Relaxed structures from a DFT study of these cases:
- a 2-atom Ag cluster on α-cristobalite SiO2(101) with 4.9 single silanols per nm²
- a single Ag adatom on α-cristobalite SiO2(101) with 4.9 single silanols per nm²
- a 3-atom Ag cluster on α-cristobalite SiO2(101) with 4.9 single silanols per nm²
- a 4-atom Ag cluster on α-cristobalite SiO2(101) with 4.9 single silanols per nm²
- a 5-atom Ag cluster on α-cristobalite SiO2(101) with 4.9 single silanols per nm²
- a 6-atom Ag cluster on α-cristobalite SiO2(101) with 4.9 single silanols per nm²

They can include metastable forms and reference structures, such as a clean host or a free molecule. Learned potentials proposed many of the starting structures, and made any amorphous part.

A slab (Ag5H16O64Si32, net moment 1 μB), relaxed in r2SCAN+rVV10 with the first 40 atoms held:
117
Lattice="12.8567 0 0 -2.0524 12.6918 0 0 0 26.8" pbc="T T F"
H 7.08 2.814 2
H 3.353 5.987 2
H -0.375 9.16 2
H 8.755 12.333 2
H 1.73 0.184 2.474
H 10.859 3.357 2.474
H 7.132 6.53 2.474
H 3.405 9.703 2.474
O 5.86 1.102 3.332
O 2.133 4.275 3.332
O 11.262 7.448 3.332
O 7.535 10.621 3.332
Si 6.589 2.542 3.355
Si 2.862 5.715 3.355
Si -0.866 8.888 3.355
Si 8.264 12.061 3.355
Si 2.254 0.294 3.843
O 9.267 0.518 3.774
Si 11.383 3.467 3.843
O 5.539 3.691 3.774
Si 7.656 6.64 3.843
O 1.812 6.864 3.774
Si 3.929 9.813 3.843
O 10.941 10.037 3.774
O 0 2.816 3.898
O 9.129 5.989 3.898
O 5.402 9.162 3.898
O 1.675 12.335 3.898
Si 5.232 0.017 4.345
O 2.383 1.84 4.29
Si 1.505 3.19 4.345
O 11.512 5.013 4.29
Si 10.634 6.363 4.345
O 7.785 8.186 4.29
Si 6.907 9.536 4.345
O 4.058 11.359 4.29
O 7.806 2.578 4.414
O 4.078 5.75 4.414
O 0.351 8.923 4.414
O 9.48 12.096 4.414
Si 9.104 1.721 4.844
O 10.408 2.672 4.863
Si 5.38 4.895 4.854
O 6.68 5.85 4.86
Si 1.65 8.064 4.851
O 2.951 9.021 4.863
Si 10.778 11.238 4.853
O -0.774 12.191 4.863
O 5.246 0.623 5.847
O 1.533 3.813 5.831
O 10.652 7.006 5.823
O 6.944 10.181 5.819
O 8.874 1.145 6.331
O 1.454 7.48 6.345
O 5.204 4.338 6.358
O 10.578 10.665 6.351
O 0.06 2.161 7.24
O 9.232 5.322 7.244
O 5.474 8.489 7.188
Si 6.258 9.903 7.242
Si 4.569 0.398 7.292
Si 0.87 3.563 7.279
Si 9.998 6.748 7.271
O 1.685 11.696 7.269
O -0.136 4.783 7.608
O 8.968 7.943 7.619
O 5.221 11.1 7.569
O 3.603 1.631 7.651
Si 9.381 1.342 7.852
Si 5.685 4.546 7.893
Si 1.929 7.687 7.879
Si 11.028 10.866 7.894
O 10.837 0.681 8.03
O 7.156 3.932 8.13
O 3.408 7.094 8.113
O -0.365 10.226 8.141
O 2.031 9.26 8.239
O 9.522 2.896 8.252
O 5.796 6.111 8.285
O -1.702 12.43 8.278
Si 12.362 1.117 8.351
O 2.023 3.562 8.41
Si 8.707 4.284 8.381
O 11.165 6.772 8.389
Si 4.95 7.48 8.354
O 7.395 9.92 8.388
Si 1.176 10.616 8.361
O 5.705 0.302 8.451
Si 5.038 12.211 8.726
O 8.307 0.574 8.794
Si 3.376 2.761 8.804
O 4.634 3.772 8.834
Si -0.377 5.901 8.755
O 0.893 6.902 8.838
Si 8.717 9.067 8.761
O 9.979 10.076 8.836
O -0.295 1.9 9.758
O 8.939 4.954 9.845
O 5.148 8.238 9.788
O 1.356 11.243 9.869
H 2.159 11.739 10.069
H 9.836 4.892 10.201
O -0.734 5.189 10.171
H 6.033 8.179 10.175
O 8.355 8.36 10.179
H 4.868 10.498 10.17
O 4.953 11.464 10.184
O 3.264 2.1 10.272
H -0.324 4.338 10.366
H 8.77 7.516 10.388
H 12.449 1.4 10.589
H 2.411 1.771 10.585
Ag -0.436 11.86 11.322
Ag 7.151 11.965 11.306
Ag 9.77 11.688 11.592
Ag 10.543 1.093 12.723
Ag 0.396 0.898 12.921

A slab (Ag5H16O64Si32, net moment 1 μB), relaxed in PBEsol with the first 40 atoms held:
117
Lattice="12.8567 0 0 -2.0524 12.6918 0 0 0 26.8" pbc="T T F"
H 7.08 2.814 2
H 3.353 5.987 2
H -0.375 9.16 2
H 8.755 12.333 2
H 1.73 0.184 2.474
H 10.859 3.357 2.474
H 7.132 6.53 2.474
H 3.405 9.703 2.474
O 5.86 1.102 3.332
O 2.133 4.275 3.332
O 11.262 7.448 3.332
O 7.535 10.621 3.332
Si 6.589 2.542 3.355
Si 2.862 5.715 3.355
Si -0.866 8.888 3.355
Si 8.264 12.061 3.355
Si 2.254 0.294 3.843
O 9.267 0.518 3.774
Si 11.383 3.467 3.843
O 5.539 3.691 3.774
Si 7.656 6.64 3.843
O 1.812 6.864 3.774
Si 3.929 9.813 3.843
O 10.941 10.037 3.774
O 0 2.816 3.898
O 9.129 5.989 3.898
O 5.402 9.162 3.898
O 1.675 12.335 3.898
Si 5.232 0.017 4.345
O 2.383 1.84 4.29
Si 1.505 3.19 4.345
O 11.512 5.013 4.29
Si 10.634 6.363 4.345
O 7.785 8.186 4.29
Si 6.907 9.536 4.345
O 4.058 11.359 4.29
O 7.806 2.578 4.414
O 4.078 5.75 4.414
O 0.351 8.923 4.414
O 9.48 12.096 4.414
Si 9.103 1.722 4.855
O 10.418 2.668 4.882
Si 5.381 4.892 4.868
O 6.686 5.851 4.879
Si 1.649 8.063 4.876
O 2.96 9.016 4.881
Si 10.78 11.24 4.867
O -0.764 12.188 4.881
O 1.579 3.796 5.848
O 10.686 7.009 5.825
O 5.285 0.595 5.863
O 6.919 10.146 5.853
O 8.832 1.178 6.355
O 5.207 4.329 6.381
O 1.434 7.529 6.398
O 10.539 10.714 6.383
O 0.137 2.079 7.224
O 9.228 5.276 7.178
Si 4.637 0.324 7.321
Si 0.922 3.501 7.298
Si 10.009 6.7 7.255
O 5.433 8.468 7.26
Si 6.258 9.865 7.303
O 1.802 11.593 7.315
O 3.62 1.543 7.64
O -0.12 4.703 7.609
O 8.955 7.883 7.594
O 5.263 11.091 7.683
Si 9.394 1.366 7.864
Si 5.674 4.522 7.93
Si 11.012 10.865 7.933
O 10.848 0.677 7.958
Si 1.88 7.674 7.962
O -0.37 10.225 8.099
O 7.162 3.931 8.188
O 3.363 7.061 8.172
O 9.553 2.914 8.313
Si 12.353 1.117 8.372
Si 8.72 4.303 8.389
O 5.761 6.083 8.354
O 11.159 6.707 8.396
Si 4.905 7.457 8.432
O 7.408 9.831 8.45
O -1.738 12.406 8.439
O 5.773 0.333 8.491
O 2.056 3.491 8.464
O 1.966 9.217 8.455
Si 1.156 10.624 8.455
Si 3.402 2.652 8.812
Si -0.398 5.802 8.774
Si 8.747 8.977 8.774
Si 5.101 12.236 8.822
O 8.375 0.601 8.867
O 4.643 3.699 8.872
O 0.861 6.819 8.899
O 9.997 10.001 8.861
O 12.414 2.017 9.739
O 8.997 5.07 9.816
O 5.079 8.173 9.892
O 1.323 11.432 9.868
O -0.805 5.016 10.15
H 9.931 5.005 10.124
H 3.606 0.967 10.222
O 3.23 1.873 10.249
H -0.571 4.059 10.158
H 8.709 7.217 10.187
H 5.989 8.19 10.244
O 8.493 8.177 10.192
O 5.106 11.591 10.336
H 4.666 10.728 10.446
H 12.383 1.505 10.604
H 0.641 11.304 10.58
Ag 7.299 11.755 11.425
Ag 1.441 0.691 11.817
Ag 9.188 9.937 11.936
Ag 9.728 12.539 12.112
Ag -1.088 10.81 12.321

A slab (Ag5H16O64Si32, net moment 1 μB), relaxed in rev-vdW-DF2 with the first 40 atoms held:
117
Lattice="12.8567 0 0 -2.0524 12.6918 0 0 0 26.8" pbc="T T F"
H 7.08 2.814 2
H 3.353 5.987 2
H -0.375 9.16 2
H 8.755 12.333 2
H 1.73 0.184 2.474
H 10.859 3.357 2.474
H 7.132 6.53 2.474
H 3.405 9.703 2.474
O 5.86 1.102 3.332
O 2.133 4.275 3.332
O 11.262 7.448 3.332
O 7.535 10.621 3.332
Si 6.589 2.542 3.355
Si 2.862 5.715 3.355
Si -0.866 8.888 3.355
Si 8.264 12.061 3.355
Si 2.254 0.294 3.843
O 9.267 0.518 3.774
Si 11.383 3.467 3.843
O 5.539 3.691 3.774
Si 7.656 6.64 3.843
O 1.812 6.864 3.774
Si 3.929 9.813 3.843
O 10.941 10.037 3.774
O 0 2.816 3.898
O 9.129 5.989 3.898
O 5.402 9.162 3.898
O 1.675 12.335 3.898
Si 5.232 0.017 4.345
O 2.383 1.84 4.29
Si 1.505 3.19 4.345
O 11.512 5.013 4.29
Si 10.634 6.363 4.345
O 7.785 8.186 4.29
Si 6.907 9.536 4.345
O 4.058 11.359 4.29
O 7.806 2.578 4.414
O 4.078 5.75 4.414
O 0.351 8.923 4.414
O 9.48 12.096 4.414
Si 9.102 1.718 4.862
O 10.418 2.669 4.893
Si 5.38 4.89 4.87
O 6.688 5.851 4.89
Si 1.648 8.06 4.878
O 2.962 9.017 4.891
Si 10.778 11.236 4.874
O -0.763 12.189 4.892
O 10.687 7.013 5.829
O 6.916 10.166 5.848
O 5.276 0.619 5.857
O 1.568 3.806 5.851
O 8.832 1.146 6.356
O 5.193 4.307 6.376
O 1.422 7.493 6.387
O 10.539 10.683 6.385
O 0.142 2.072 7.232
O 9.251 5.265 7.197
Si 4.623 0.346 7.315
Si 0.91 3.51 7.303
Si 10.013 6.704 7.264
O 5.461 8.463 7.26
Si 6.257 9.882 7.303
O 1.806 11.599 7.302
O 3.591 1.554 7.65
O -0.146 4.702 7.629
O 8.943 7.879 7.6
O 5.235 11.088 7.689
O 10.869 0.62 7.949
Si 9.413 1.321 7.864
Si 5.698 4.498 7.916
Si 1.916 7.641 7.938
Si 11.041 10.826 7.93
O 7.18 3.868 8.137
O 3.397 7.001 8.113
O -0.338 10.173 8.083
O 9.591 2.878 8.296
O 5.824 6.066 8.328
Si 12.376 1.075 8.364
Si 8.734 4.256 8.378
O 11.163 6.725 8.413
Si 4.932 7.423 8.41
O 2.037 9.196 8.398
O 7.422 9.873 8.441
Si 1.193 10.587 8.429
O -1.69 12.374 8.423
O 5.768 0.371 8.481
O 2.045 3.517 8.475
Si 3.395 2.677 8.821
Si -0.391 5.819 8.792
Si 8.742 8.986 8.775
Si 5.077 12.242 8.828
O 8.389 0.569 8.878
O 4.655 3.705 8.873
O 0.889 6.818 8.899
O 10.019 9.982 8.878
O 12.428 1.947 9.751
O 8.955 4.997 9.831
O 5.055 8.123 9.886
O 1.375 11.361 9.862
H 9.866 4.933 10.188
O -0.777 5.063 10.195
H 8.678 7.245 10.22
O 8.447 8.197 10.196
H 3.715 1.089 10.337
O 3.223 1.93 10.276
H -0.496 4.127 10.261
H 5.944 8.14 10.285
O 5.036 11.607 10.347
H 4.516 10.794 10.48
H 12.385 1.443 10.606
H 0.715 11.211 10.577
Ag 7.263 11.771 11.561
Ag 1.473 0.684 12.004
Ag 9.152 9.902 12.094
Ag 9.723 12.539 12.286
Ag -1.059 10.744 12.401

A slab (Ag5H16O64Si32, net moment 1 μB), relaxed in PBEsol with the first 40 atoms held:
117
Lattice="12.8567 0 0 -2.0524 12.6918 0 0 0 26.8" pbc="T T F"
H 7.08 2.814 2
H 3.353 5.987 2
H -0.375 9.16 2
H 8.755 12.333 2
H 1.73 0.184 2.474
H 10.859 3.357 2.474
H 7.132 6.53 2.474
H 3.405 9.703 2.474
O 5.86 1.102 3.332
O 2.133 4.275 3.332
O 11.262 7.448 3.332
O 7.535 10.621 3.332
Si 6.589 2.542 3.355
Si 2.862 5.715 3.355
Si -0.866 8.888 3.355
Si 8.264 12.061 3.355
Si 2.254 0.294 3.843
O 9.267 0.518 3.774
Si 11.383 3.467 3.843
O 5.539 3.691 3.774
Si 7.656 6.64 3.843
O 1.812 6.864 3.774
Si 3.929 9.813 3.843
O 10.941 10.037 3.774
O 0 2.816 3.898
O 9.129 5.989 3.898
O 5.402 9.162 3.898
O 1.675 12.335 3.898
Si 5.232 0.017 4.345
O 2.383 1.84 4.29
Si 1.505 3.19 4.345
O 11.512 5.013 4.29
Si 10.634 6.363 4.345
O 7.785 8.186 4.29
Si 6.907 9.536 4.345
O 4.058 11.359 4.29
O 7.806 2.578 4.414
O 4.078 5.75 4.414
O 0.351 8.923 4.414
O 9.48 12.096 4.414
Si 9.106 1.721 4.857
O 10.416 2.672 4.882
Si 5.383 4.894 4.868
O 6.687 5.852 4.878
Si 1.652 8.062 4.869
O 2.957 9.022 4.881
Si 10.778 11.236 4.87
O -0.767 12.189 4.881
O 1.542 3.796 5.847
O 10.666 7.013 5.827
O 6.949 10.182 5.826
O 5.245 0.598 5.872
O 8.861 1.163 6.356
O 5.214 4.35 6.387
O 1.46 7.495 6.381
O 10.556 10.684 6.382
O 9.232 5.312 7.233
O 5.436 8.5 7.191
Si 4.567 0.379 7.329
O 0.054 2.143 7.28
Si 0.875 3.547 7.3
Si 9.999 6.745 7.273
Si 6.248 9.905 7.25
O 1.647 11.692 7.309
O -0.141 4.777 7.602
O 8.952 7.937 7.606
O 5.222 11.12 7.57
O 3.624 1.64 7.686
Si 9.363 1.361 7.888
Si 5.682 4.574 7.934
Si 1.909 7.695 7.935
Si 10.99 10.865 7.941
O 10.816 0.678 8.069
O 7.156 3.961 8.207
O 3.396 7.114 8.204
O -0.404 10.208 8.186
O 9.523 2.914 8.311
O 5.796 6.143 8.332
O 2 9.268 8.328
Si 12.338 1.125 8.416
O 2.02 3.562 8.448
Si 8.717 4.317 8.423
O 11.162 6.782 8.404
Si 4.946 7.518 8.403
O 7.379 9.918 8.411
Si 1.132 10.628 8.425
O -1.729 12.425 8.366
O 5.681 0.258 8.521
O 8.281 0.604 8.838
Si 3.382 2.765 8.85
Si -0.396 5.876 8.772
Si 8.69 9.033 8.78
Si 5.046 12.194 8.772
O 4.628 3.801 8.882
O 0.879 6.88 8.891
O 9.949 10.052 8.887
O 12.511 1.94 9.819
O 5.2 8.303 9.825
O 8.996 5.037 9.866
O 1.286 11.277 9.936
H 2.088 11.807 10.107
H 9.934 5.005 10.162
O -0.796 5.117 10.165
H 6.123 8.235 10.158
O 8.295 8.272 10.173
H 4.959 10.43 10.171
O 5.015 11.412 10.222
O 3.285 2.116 10.33
H -0.48 4.195 10.265
H 8.625 7.358 10.284
H 2.432 1.754 10.647
H 12.436 1.426 10.667
Ag -0.5 11.933 11.368
Ag 7.092 11.983 11.457
Ag 9.717 11.772 11.677
Ag 0.338 0.98 12.95
Ag 10.483 1.089 12.89

A slab (Ag5H16O64Si32, net moment 1 μB), relaxed in rev-vdW-DF2 with the first 40 atoms held:
117
Lattice="12.8567 0 0 -2.0524 12.6918 0 0 0 26.8" pbc="T T F"
H 7.08 2.814 2
H 3.353 5.987 2
H -0.375 9.16 2
H 8.755 12.333 2
H 1.73 0.184 2.474
H 10.859 3.357 2.474
H 7.132 6.53 2.474
H 3.405 9.703 2.474
O 5.86 1.102 3.332
O 2.133 4.275 3.332
O 11.262 7.448 3.332
O 7.535 10.621 3.332
Si 6.589 2.542 3.355
Si 2.862 5.715 3.355
Si -0.866 8.888 3.355
Si 8.264 12.061 3.355
Si 2.254 0.294 3.843
O 9.267 0.518 3.774
Si 11.383 3.467 3.843
O 5.539 3.691 3.774
Si 7.656 6.64 3.843
O 1.812 6.864 3.774
Si 3.929 9.813 3.843
O 10.941 10.037 3.774
O 0 2.816 3.898
O 9.129 5.989 3.898
O 5.402 9.162 3.898
O 1.675 12.335 3.898
Si 5.232 0.017 4.345
O 2.383 1.84 4.29
Si 1.505 3.19 4.345
O 11.512 5.013 4.29
Si 10.634 6.363 4.345
O 7.785 8.186 4.29
Si 6.907 9.536 4.345
O 4.058 11.359 4.29
O 7.806 2.578 4.414
O 4.078 5.75 4.414
O 0.351 8.923 4.414
O 9.48 12.096 4.414
Si 9.105 1.717 4.864
O 10.417 2.672 4.892
Si 5.381 4.891 4.873
O 6.689 5.851 4.889
Si 1.65 8.06 4.872
O 2.959 9.022 4.891
Si 10.778 11.233 4.874
O -0.766 12.191 4.891
O 1.54 3.815 5.845
O 10.661 7.013 5.833
O 6.946 10.19 5.829
O 5.244 0.627 5.862
O 8.86 1.133 6.358
O 5.195 4.324 6.384
O 1.442 7.47 6.374
O 10.559 10.655 6.379
O 5.473 8.477 7.205
Si 4.566 0.396 7.319
O 0.074 2.135 7.269
Si 0.871 3.558 7.3
O 9.244 5.299 7.256
Si 9.998 6.743 7.286
Si 6.254 9.906 7.261
O 1.689 11.677 7.301
O -0.163 4.772 7.619
O 8.941 7.931 7.628
O 5.201 11.102 7.589
O 3.581 1.63 7.678
Si 9.39 1.317 7.887
Si 5.699 4.528 7.925
Si 1.938 7.662 7.918
Si 11.032 10.835 7.931
O 10.848 0.627 8.049
O 3.421 7.043 8.138
O 7.171 3.885 8.154
O -0.358 10.167 8.155
O 9.565 2.876 8.3
O 5.842 6.101 8.325
O 2.067 9.24 8.298
O -1.67 12.401 8.344
Si 12.372 1.089 8.39
Si 8.726 4.264 8.415
O 11.163 6.79 8.424
Si 4.965 7.464 8.388
O 7.393 9.938 8.42
Si 1.18 10.593 8.407
O 5.703 0.325 8.494
O 2.018 3.584 8.454
Si -0.389 5.885 8.791
Si 8.703 9.047 8.795
Si 5.031 12.203 8.775
O 8.318 0.56 8.854
Si 3.37 2.76 8.851
O 4.644 3.768 8.889
O 0.901 6.876 8.894
O 9.984 10.045 8.893
O 12.541 1.887 9.809
O 5.15 8.231 9.834
O 8.945 4.955 9.886
O 1.32 11.226 9.928
H 2.14 11.707 10.148
H 9.858 4.903 10.238
O -0.768 5.15 10.206
H 6.047 8.168 10.222
O 8.315 8.317 10.211
H 4.86 10.46 10.202
O 4.917 11.438 10.235
O 3.263 2.103 10.333
H -0.388 4.265 10.363
H 8.698 7.439 10.387
H 12.409 1.386 10.648
H 2.409 1.742 10.637
Ag -0.478 11.801 11.495
Ag 7.057 11.992 11.575
Ag 9.706 11.703 11.826
Ag 10.507 1.197 12.888
Ag 0.4 0.98 13.024

A slab (Ag6H16O64Si32), relaxed in r2SCAN+rVV10 with the first 40 atoms held:
118
Lattice="12.8567 0 0 -2.0524 12.6918 0 0 0 26.8" pbc="T T F"
H 7.08 2.814 2
H 3.353 5.987 2
H -0.375 9.16 2
H 8.755 12.333 2
H 1.73 0.184 2.474
H 10.859 3.357 2.474
H 7.132 6.53 2.474
H 3.405 9.703 2.474
O 5.86 1.102 3.332
O 2.133 4.275 3.332
O 11.262 7.448 3.332
O 7.535 10.621 3.332
Si 6.589 2.542 3.355
Si 2.862 5.715 3.355
Si -0.866 8.888 3.355
Si 8.264 12.061 3.355
Si 2.254 0.294 3.843
O 9.267 0.518 3.774
Si 11.383 3.467 3.843
O 5.539 3.691 3.774
Si 7.656 6.64 3.843
O 1.812 6.864 3.774
Si 3.929 9.813 3.843
O 10.941 10.037 3.774
O 0 2.816 3.898
O 9.129 5.989 3.898
O 5.402 9.162 3.898
O 1.675 12.335 3.898
Si 5.232 0.017 4.345
O 2.383 1.84 4.29
Si 1.505 3.19 4.345
O 11.512 5.013 4.29
Si 10.634 6.363 4.345
O 7.785 8.186 4.29
Si 6.907 9.536 4.345
O 4.058 11.359 4.29
O 7.806 2.578 4.414
O 4.078 5.75 4.414
O 0.351 8.923 4.414
O 9.48 12.096 4.414
Si 1.644 8.065 4.843
Si 9.103 1.717 4.856
O 10.409 2.67 4.868
Si 5.379 4.895 4.852
O 6.683 5.847 4.866
O 2.953 9.014 4.868
Si 10.781 11.236 4.855
O -0.775 12.196 4.865
O 5.251 0.654 5.829
O 1.508 3.811 5.839
O 10.673 6.995 5.829
O 6.975 10.18 5.825
O 1.377 7.472 6.317
O 10.619 10.637 6.348
O 8.887 1.15 6.354
O 5.194 4.34 6.359
O 5.555 8.439 7.13
O 9.308 5.254 7.237
O 1.79 11.634 7.241
Si 4.621 0.361 7.28
O 0.116 2.126 7.299
Si 0.878 3.552 7.302
Si 10.048 6.695 7.282
Si 6.319 9.864 7.263
O 5.277 11.044 7.626
O 3.589 1.541 7.675
O -0.13 4.746 7.698
O 8.992 7.859 7.656
Si 1.97 7.645 7.809
Si 9.403 1.293 7.885
Si 5.708 4.531 7.884
O 3.433 6.973 7.863
Si -1.751 10.823 7.883
O 10.878 0.663 8.037
O 7.184 3.922 8.085
O -0.275 10.208 8.132
O 2.128 9.204 8.199
O 9.524 2.844 8.328
O 5.792 6.082 8.331
Si 4.928 7.448 8.251
O -1.636 12.386 8.268
O 5.796 0.368 8.389
Si 12.404 1.053 8.382
O 2.076 3.572 8.398
Si 8.733 4.248 8.377
O 11.207 6.734 8.408
O 7.463 9.847 8.409
Si 1.279 10.567 8.356
O 8.38 0.479 8.839
Si 3.399 2.727 8.752
O 4.689 3.69 8.822
Si -0.314 5.917 8.81
O 0.976 6.89 8.831
Si 8.799 9.013 8.779
O 10.055 10.03 8.823
Si 5.053 12.177 8.762
O 4.985 8.343 9.597
O 8.917 4.976 9.828
O 1.53 11.205 9.844
O 12.487 1.667 9.879
H 2.463 11.235 10.113
O 3.091 2.114 10.248
H 8.739 7.342 10.237
O 8.605 8.3 10.243
O 4.683 11.477 10.183
H 0.497 1.745 10.288
H 9.75 4.816 10.289
O -0.597 5.321 10.291
H 4.972 10.565 10.322
H 3.568 1.321 10.517
H 4.84 7.928 10.469
H 0.162 5.157 10.865
Ag 3.282 4.298 11.529
Ag 2.435 6.77 11.911
Ag 1.762 9.323 11.912
Ag 6.779 8.2 12.079
Ag 5.069 6.15 12.264
Ag 4.226 8.717 12.731

A slab (Ag6H16O64Si32), relaxed in r2SCAN+rVV10 with the first 40 atoms held:
118
Lattice="12.8567 0 0 -2.0524 12.6918 0 0 0 26.8" pbc="T T F"
H 7.08 2.814 2
H 3.353 5.987 2
H -0.375 9.16 2
H 8.755 12.333 2
H 1.73 0.184 2.474
H 10.859 3.357 2.474
H 7.132 6.53 2.474
H 3.405 9.703 2.474
O 5.86 1.102 3.332
O 2.133 4.275 3.332
O 11.262 7.448 3.332
O 7.535 10.621 3.332
Si 6.589 2.542 3.355
Si 2.862 5.715 3.355
Si -0.866 8.888 3.355
Si 8.264 12.061 3.355
Si 2.254 0.294 3.843
O 9.267 0.518 3.774
Si 11.383 3.467 3.843
O 5.539 3.691 3.774
Si 7.656 6.64 3.843
O 1.812 6.864 3.774
Si 3.929 9.813 3.843
O 10.941 10.037 3.774
O 0 2.816 3.898
O 9.129 5.989 3.898
O 5.402 9.162 3.898
O 1.675 12.335 3.898
Si 5.232 0.017 4.345
O 2.383 1.84 4.29
Si 1.505 3.19 4.345
O 11.512 5.013 4.29
Si 10.634 6.363 4.345
O 7.785 8.186 4.29
Si 6.907 9.536 4.345
O 4.058 11.359 4.29
O 7.806 2.578 4.414
O 4.078 5.75 4.414
O 0.351 8.923 4.414
O 9.48 12.096 4.414
Si 1.649 8.067 4.844
Si 9.104 1.717 4.853
O 10.406 2.675 4.867
Si 5.376 4.891 4.855
O 6.682 5.844 4.867
O 2.954 9.018 4.867
Si 10.781 11.239 4.855
O -0.774 12.196 4.864
O 5.25 0.657 5.827
O 1.545 3.834 5.822
O 10.655 6.968 5.849
O 6.939 10.171 5.828
O 8.903 1.129 6.345
O 1.416 7.484 6.328
O 5.169 4.32 6.353
O 10.603 10.677 6.358
O 0.08 2.137 7.193
Si 0.861 3.553 7.247
O 5.48 8.493 7.208
Si 4.602 0.4 7.28
O 9.146 5.343 7.269
Si 9.976 6.739 7.293
Si 6.276 9.905 7.274
O 1.773 11.671 7.254
O 3.578 1.6 7.633
O -0.179 4.748 7.577
O 9.008 7.972 7.649
O 5.257 11.111 7.619
Si 1.934 7.684 7.846
Si 9.387 1.33 7.878
Si 5.632 4.523 7.893
Si 11.091 10.88 7.892
O 3.39 7.016 8.013
O 10.868 0.735 8.103
O 7.092 3.872 8.133
O -0.295 10.259 8.122
O 9.491 2.904 8.242
O 2.083 9.238 8.244
O 5.766 6.086 8.278
Si 4.915 7.464 8.328
O -1.648 12.447 8.283
O 5.77 0.419 8.399
Si 12.409 1.122 8.352
O 1.997 3.574 8.395
Si 8.634 4.262 8.36
O 7.428 9.906 8.408
Si 1.254 10.619 8.382
O 11.107 6.642 8.459
Si -0.357 5.866 8.73
O 8.356 0.543 8.84
Si 3.326 2.729 8.769
O 4.583 3.744 8.847
O 0.859 6.923 8.792
Si 8.778 9.101 8.803
O 10.041 10.11 8.84
Si 5.03 12.234 8.766
O 5.105 8.28 9.716
O -0.257 1.873 9.791
O 8.808 4.887 9.869
O 1.475 11.276 9.854
H 9.564 5.458 10.051
H 0.621 1.804 10.191
O 2.972 2.039 10.198
H -0.531 4.171 10.199
O -0.42 5.133 10.197
H 2.357 11.179 10.237
O 4.682 11.535 10.191
O 8.657 8.425 10.264
H 3.413 1.215 10.43
H 5.068 10.674 10.393
H 4.902 7.829 10.556
H 7.79 8.152 10.594
Ag 7.003 5.474 11.34
Ag 1.736 5.743 11.307
Ag 4.351 5.398 11.61
Ag 3.119 7.646 12.529
Ag 5.86 7.346 12.806
Ag 4.651 9.64 13.376

A slab (Ag6H16O64Si32), relaxed in r2SCAN+rVV10 with the first 40 atoms held:
118
Lattice="12.8567 0 0 -2.0524 12.6918 0 0 0 26.8" pbc="T T F"
H 7.08 2.814 2
H 3.353 5.987 2
H -0.375 9.16 2
H 8.755 12.333 2
H 1.73 0.184 2.474
H 10.859 3.357 2.474
H 7.132 6.53 2.474
H 3.405 9.703 2.474
O 5.86 1.102 3.332
O 2.133 4.275 3.332
O 11.262 7.448 3.332
O 7.535 10.621 3.332
Si 6.589 2.542 3.355
Si 2.862 5.715 3.355
Si -0.866 8.888 3.355
Si 8.264 12.061 3.355
Si 2.254 0.294 3.843
O 9.267 0.518 3.774
Si 11.383 3.467 3.843
O 5.539 3.691 3.774
Si 7.656 6.64 3.843
O 1.812 6.864 3.774
Si 3.929 9.813 3.843
O 10.941 10.037 3.774
O 0 2.816 3.898
O 9.129 5.989 3.898
O 5.402 9.162 3.898
O 1.675 12.335 3.898
Si 5.232 0.017 4.345
O 2.383 1.84 4.29
Si 1.505 3.19 4.345
O 11.512 5.013 4.29
Si 10.634 6.363 4.345
O 7.785 8.186 4.29
Si 6.907 9.536 4.345
O 4.058 11.359 4.29
O 7.806 2.578 4.414
O 4.078 5.75 4.414
O 0.351 8.923 4.414
O 9.48 12.096 4.414
Si 1.649 8.067 4.845
Si 9.104 1.717 4.853
O 10.406 2.675 4.868
Si 5.376 4.891 4.855
O 6.682 5.844 4.867
O 2.954 9.019 4.867
Si 10.781 11.239 4.855
O -0.773 12.196 4.864
O 5.252 0.66 5.826
O 1.546 3.835 5.821
O 10.654 6.972 5.847
O 6.936 10.166 5.831
O 8.903 1.128 6.344
O 1.419 7.486 6.33
O 5.169 4.316 6.352
O 10.601 10.678 6.359
O 0.079 2.139 7.192
Si 0.861 3.555 7.247
O 5.472 8.502 7.229
O 1.778 11.669 7.249
Si 4.601 0.401 7.277
O 9.143 5.347 7.262
Si 9.973 6.742 7.29
Si 6.274 9.91 7.28
O 3.573 1.598 7.628
O -0.179 4.751 7.575
O 9.006 7.975 7.648
O 5.261 11.121 7.62
Si 9.388 1.333 7.876
Si 5.632 4.519 7.891
Si 1.933 7.684 7.85
Si 11.092 10.882 7.892
O 3.389 7.017 8.025
O 10.868 0.735 8.104
O 7.094 3.87 8.131
O -0.294 10.261 8.12
O 9.496 2.909 8.235
O 2.082 9.239 8.25
O 5.766 6.083 8.274
Si 4.914 7.46 8.341
O -1.647 12.449 8.284
O 5.767 0.425 8.398
Si 12.41 1.124 8.351
O 1.997 3.576 8.395
Si 8.636 4.264 8.353
O 7.429 9.912 8.411
Si 1.255 10.622 8.38
O 11.104 6.644 8.456
Si -0.361 5.867 8.728
O 8.355 0.553 8.843
Si 3.324 2.726 8.767
O 4.584 3.739 8.845
O 0.855 6.924 8.794
Si 8.779 9.104 8.803
O 10.043 10.111 8.841
Si 5.029 12.244 8.767
O 5.109 8.254 9.743
O -0.258 1.877 9.79
O 1.475 11.287 9.849
O 8.811 4.888 9.863
H 9.579 5.441 10.051
H 0.62 1.81 10.19
O 2.971 2.031 10.195
H -0.537 4.166 10.191
O -0.432 5.129 10.192
H 2.357 11.192 10.233
O 4.676 11.546 10.191
O 8.659 8.428 10.265
H 3.399 1.196 10.414
H 5.088 10.702 10.411
H 4.948 7.764 10.572
H 7.796 8.136 10.587
Ag 7.004 5.49 11.313
Ag 1.729 5.711 11.305
Ag 4.35 5.381 11.566
Ag 3.099 7.546 12.639
Ag 5.84 7.278 12.863
Ag 4.595 9.465 13.693
